Relaxed crystal structures

BiI3 (R-3), relaxed in r2SCAN+rVV10:
{"group": "R-3", "cell": {"a": 7.551, "c": 20.869}, "sites": [["Bi", "6c", 0, 0, 0.1666], ["I", "18f", 0.3354, 0.3319, 0.0802]]}

Tl3BiI6 (C2/m), relaxed in r2SCAN+rVV10:
{"group": "C2/m", "cell": {"a": 15.746, "b": 4.579, "c": 11.745, "beta": 91.14}, "sites": [["Bi", "2a", 0, 0, 0], ["Tl", "2c", 0, 0, 0.5], ["Tl", "4i", 0.2521, 0, 0.2916], ["I", "4i", 0.9181, 0, 0.2322], ["I", "4i", 0.6272, 0, 0.0728], ["I", "4i", 0.6499, 0, 0.4456]]}

BiAu3I6 (P312), relaxed in r2SCAN+rVV10:
{"group": "P312", "cell": {"a": 7.437, "c": 7.732}, "sites": [["Bi", "1a", 0, 0, 0], ["Au", "3k", 0.1359, 0.8641, 0.5], ["I", "6l", 0.353, 0.0104, 0.2201]]}

BiAu3I6 (C2/m), relaxed in r2SCAN+rVV10:
{"group": "C2/m", "cell": {"a": 7.746, "b": 12.623, "c": 7.501, "beta": 91.46}, "sites": [["Bi", "2a", 0, 0, 0], ["Au", "2d", 0.5, 0, 0.5], ["Au", "4h", 0, 0.1676, 0.5], ["I", "4i", 0.6584, 0, 0.2013], ["I", "8j", 0.1954, 0.1702, 0.2294]]}

BiAu3I6 (P-1), relaxed in r2SCAN+rVV10:
{"group": "P-1", "cell": {"a": 4.35, "b": 7.92, "c": 11.14, "alpha": 101.29, "beta": 81.2, "gamma": 92.26}, "sites": [["Bi", "1h", 0.5, 0.5, 0.5], ["Au", "1a", 0, 0, 0], ["Au", "2i", 0.4516, 0.1911, 0.1455], ["I", "2i", 0.2749, 0.2874, 0.9554], ["I", "2i", 0.5724, 0.1242, 0.3516], ["I", "2i", 0.0743, 0.6123, 0.3315]]}

BiAu3I4Br2 (P-1), relaxed in r2SCAN+rVV10:
{"group": "P-1", "cell": {"a": 4.236, "b": 7.939, "c": 10.827, "alpha": 80.22, "beta": 80.78, "gamma": 87.29}, "sites": [["Bi", "1a", 0, 0, 0], ["Au", "1h", 0.5, 0.5, 0.5], ["Au", "2i", 0.0498, 0.699, 0.3567], ["I", "2i", 0.0604, 0.3717, 0.8567], ["I", "2i", 0.225, 0.7871, 0.5573], ["Br", "2i", 0.4253, 0.0955, 0.1607]]}
